Relaxed structures from a DFT study of an N dangling bond (backed by two Si and one Ga) near the interface of Si3N4 on the polar faces of Al0.25Ga0.75N

They can include metastable forms and reference structures, such as a clean host or a free molecule. Learned potentials proposed many of the starting structures, and made any amorphous part.

A reaction's end (Al20Ga55H20N146Si50, net moment 1 μB), relaxed in HSE06:
291
Lattice="11.4786 0 0 -0.4415 11.4701 0 -0.3003 -0.2072 23.7841" pbc="T T T"
H 7.292 10.306 0.017
N 10.198 1.204 0.469
N 0.039 6.633 0.533
N 9.174 4.412 0.676
N 6.991 1.98 0.797
N 3.831 2.717 0.829
N 0.751 3.524 0.832
N 6.089 5.028 0.765
N 2.123 8.9 0.844
N 10.562 9.681 0.825
N 4.304 11.078 0.766
N 8.304 7.372 0.919
N 5.243 8.041 0.914
N 1.635 0.416 0.953
N 3.099 5.806 0.959
N 7.469 10.419 1.003
Ga 8.742 2.499 1.241
Ga 10.139 7.858 1.334
Al 9.25 10.97 1.315
Ga 6.538 0.274 1.419
Ga 3.361 0.894 1.432
Al 0.405 1.679 1.353
Ga 5.687 3.191 1.396
Ga 10.952 4.872 1.393
Ga 7.833 5.574 1.443
Ga 1.788 7.05 1.375
Al 0.837 10.189 1.421
Ga 2.579 4.096 1.458
Al 4.762 6.268 1.455
Ga 6.986 8.63 1.546
Ga 3.9 9.33 1.493
N 8.789 2.513 3.249
N 9.224 10.933 3.232
N 0.355 1.753 3.269
N 10.961 4.843 3.306
N 10.099 7.836 3.293
N 0.859 10.071 3.328
N 6.525 0.2 3.367
N 3.492 0.951 3.379
N 5.659 3.317 3.354
N 2.573 4.05 3.403
N 7.823 5.543 3.365
N 4.824 6.324 3.375
N 1.731 7.107 3.371
N 3.896 9.317 3.418
N 6.946 8.608 3.452
Ga 1.685 0.442 3.913
Ga 10.095 1.238 3.937
Ga 6.995 2.008 3.926
Ga 9.2 4.282 3.95
Al 3.039 5.824 3.922
Ga 10.543 9.643 3.929
Ga 3.901 2.75 3.987
Ga 0.801 3.517 3.963
Al 6.086 5.05 3.975
Ga -0.036 6.603 3.993
Ga 8.327 7.336 3.979
Al 5.213 8.073 4.015
Al 2.137 8.848 3.996
Ga 7.45 10.43 3.969
Ga 4.343 11.138 4.033
N 1.69 0.451 5.886
N 10.091 1.218 5.888
N 6.984 1.949 5.896
N 3.891 2.74 5.928
N 0.772 3.536 5.918
N 9.247 4.292 5.899
N 6.103 5.033 5.859
N 2.996 5.832 5.851
N -0.035 6.55 5.942
N 8.33 7.35 5.915
N 5.189 8.118 5.895
N 2.161 8.841 5.897
N 10.529 9.641 5.878
N 7.418 10.446 5.92
N 4.366 11.119 5.983
Al 6.544 0.205 6.533
Ga 0.379 1.728 6.549
Ga 8.756 2.489 6.512
Ga 5.665 3.248 6.533
Ga 2.567 4.039 6.523
Al 10.978 4.792 6.521
Ga 7.867 5.547 6.501
Ga 4.772 6.308 6.519
Al 1.719 7.082 6.491
Ga 10.108 7.864 6.533
Ga 6.971 8.635 6.507
Al 3.892 9.354 6.523
Ga 0.826 10.135 6.541
Ga 9.206 10.908 6.541
Ga 3.45 0.953 6.561
N 6.532 0.206 8.436
N 10.986 4.778 8.417
N 7.817 5.538 8.436
N 1.724 7.077 8.384
N 3.918 9.312 8.413
N 3.418 0.983 8.52
N 0.408 1.688 8.515
N 8.752 2.49 8.451
N 5.626 3.269 8.486
N 2.609 3.99 8.488
N 4.822 6.297 8.481
N 10.099 7.896 8.474
N 6.939 8.613 8.451
N 0.838 10.171 8.509
N 9.204 10.901 8.491
Ga 9.191 4.296 9.028
Ga -0.045 6.589 9.024
Ga 8.306 7.344 9.017
Al 5.217 8.072 9.031
Ga 10.08 1.222 9.106
Ga 6.974 1.992 9.101
Al 3.902 2.735 9.107
Ga 0.834 3.499 9.119
Al 6.099 5.009 9.067
Ga 3.019 5.798 9.089
Ga 2.148 8.844 9.105
Ga 7.42 10.398 9.087
Ga 4.308 11.119 9.066
Al 1.706 0.436 9.15
Ga 10.551 9.68 9.187
N 9.19 4.302 10.949
N -0.023 6.627 10.949
N 8.333 7.364 10.924
N 5.202 8.06 10.92
N 10.063 1.281 11.047
N 3.909 2.731 11.005
N 6.119 4.97 10.961
N 4.263 11.026 11.004
N 1.657 0.423 11.055
N 7.039 1.973 11.06
N 0.814 3.482 11.124
N 2.961 5.815 11.054
N 2.17 8.786 11.076
N 7.421 10.397 11.05
N 10.544 9.737 11.203
Ga 10.956 4.851 11.527
Ga 6.46 0.167 11.592
Al 0.347 1.686 11.637
Al 8.784 2.567 11.58
Ga 7.85 5.601 11.586
Ga 4.789 6.244 11.567
Ga 10.086 7.885 11.597
Ga 6.975 8.582 11.561
Al 3.919 9.248 11.595
Ga 3.444 0.928 11.707
Ga 5.682 3.198 11.732
Ga 2.616 4.011 11.705
Al 1.661 7.054 11.673
Ga 9.121 11.017 11.757
Ga 0.927 10.102 11.85
H 0.267 1.518 13.222
H 3.475 1.001 13.269
N 6.122 0.113 13.427
N 9.003 2.936 13.374
N 6.964 8.256 13.446
N 10.78 5.2 13.451
N 8.07 5.767 13.497
N 4.98 6.078 13.477
N 9.986 7.811 13.493
N 1.403 7.108 13.557
N 4.047 8.674 13.552
N 5.468 3.088 13.717
N 2.987 4.282 13.695
N 9.033 0.007 13.804
N 1.543 9.796 13.814
H -0.038 4.534 13.87
Si 9.131 4.553 13.929
H 4.252 9.605 13.947
Si 8.388 7.404 14.003
Si 5.477 7.6 14.044
Si -0.228 6.831 14.111
Si 4.709 4.576 14.249
H 0.472 2.677 14.312
Si 2.375 8.331 14.316
Si 5.717 1.491 14.436
H 9.323 10.981 14.36
Si 6.962 11.232 14.491
Si 8.877 1.737 14.565
N 0.554 3.425 15.012
Si 0.899 10.602 15.105
N 7.322 1.409 15.191
Si 2.144 3.953 15.206
N 1.545 0.806 15.369
N 10.679 10.668 15.533
N 9.201 4.32 15.599
N 4.693 0.555 15.75
N 3.33 2.802 15.705
N 8.457 7.866 15.709
N 10.132 1.853 15.771
N 5.684 7.666 15.752
N 6.578 10.197 15.771
N -0.391 6.802 15.866
Si 10.614 3.478 16.032
N 4.745 4.84 15.973
N 2.807 8.053 16.01
Si -0.074 0.82 16.137
Si 3.048 1.205 16.107
H 9.014 5.108 16.202
N 1.96 5.306 16.271
Si 7.028 8.611 16.279
Si 9.797 7.596 16.746
Si 4.375 7.962 16.745
N 1.28 10.028 16.745
Si 5.266 10.913 16.749
H 6.428 2.092 16.94
Si 4.543 3.361 16.856
Si 0.484 5.783 17.016
Si 3.472 5.423 17.064
Si -0.367 10.211 17.15
Si 2.509 9.181 17.443
N 4.235 9.616 17.352
N 11.077 4.238 17.468
N 5.694 2.384 17.592
H 6.814 6.062 17.694
N 2.61 1.39 17.76
N 10.293 8.928 17.786
N -0.13 0.327 17.862
N 9.403 6.446 17.945
N 6.843 0.142 18.026
N 4.071 6.732 17.956
N 7.076 8.789 17.997
N 3.493 4.027 18.058
H 2.062 0.641 18.156
N 0.6 6.772 18.446
H 8.757 2.162 18.514
Si 7.931 6.008 18.651
Si 7.364 10.381 18.722
Si 2.676 2.746 18.793
Si 10.068 3.91 18.907
Si 5.908 1.293 19.012
N 9.661 2.228 18.97
N 8.36 4.447 19.204
Si 10.566 6.534 19.233
N 2.116 8.862 19.181
Si 10.37 0.701 19.27
N 8.976 10.692 19.345
Si 10.105 9.316 19.485
Si 6.503 8.146 19.562
Si 4.279 6.302 19.678
N 4.983 -0.048 19.81
N 1.304 3.047 19.821
Si 1.605 7.285 19.79
N 10.937 4.998 19.933
N 3.819 2.31 19.974
N 5.424 4.922 20.029
N 2.566 5.881 20.123
N 7.497 6.88 20.097
N 4.898 7.947 20.122
N 6.4 2.5 20.228
N 9.894 7.795 20.173
N 6.643 9.773 20.165
N 2.142 0.337 20.344
Si 7.107 4.069 20.296
N -0.023 9.904 20.432
Si 1.721 10.081 20.416
Si 1.13 4.675 20.468
Si 4.897 3.382 20.613
Si 4.786 9.759 20.649
Si 3.774 0.747 20.651
Si 1.13 1.614 20.9
H -0.38 10.716 20.949
N 10.992 0.949 20.993
Si 8.688 7.39 21.32
N 0.696 7.376 21.401
H 0.15 8.235 21.351
N 3.14 9.905 21.513
Si 7.262 10.107 21.764
N 8.375 0.29 22.014
N 7.347 4.336 22.035
N 0.775 4.838 22.181
N 9.543 6.041 22.211
N 8.196 8.756 22.176
N 5.532 10.164 22.25
H 7.571 0.838 22.336
N 4.066 0.951 22.328
N 4.507 3.653 22.267
Si 9.813 1.264 22.374
N 1.668 2.307 22.39
N 10.109 3.044 22.38
H 5.462 6.147 22.398
Si -0.169 6.247 22.493
Si 8.957 4.415 22.688
Si 5.762 4.757 22.795
Si 4.051 10.838 22.801
Si 3.421 2.421 22.893
Si 0.368 3.357 22.893
H 1.89 8.68 23.608
H 10.213 9.455 23.587
H 7.95 7.326 23.694
H 4.973 7.883 23.68
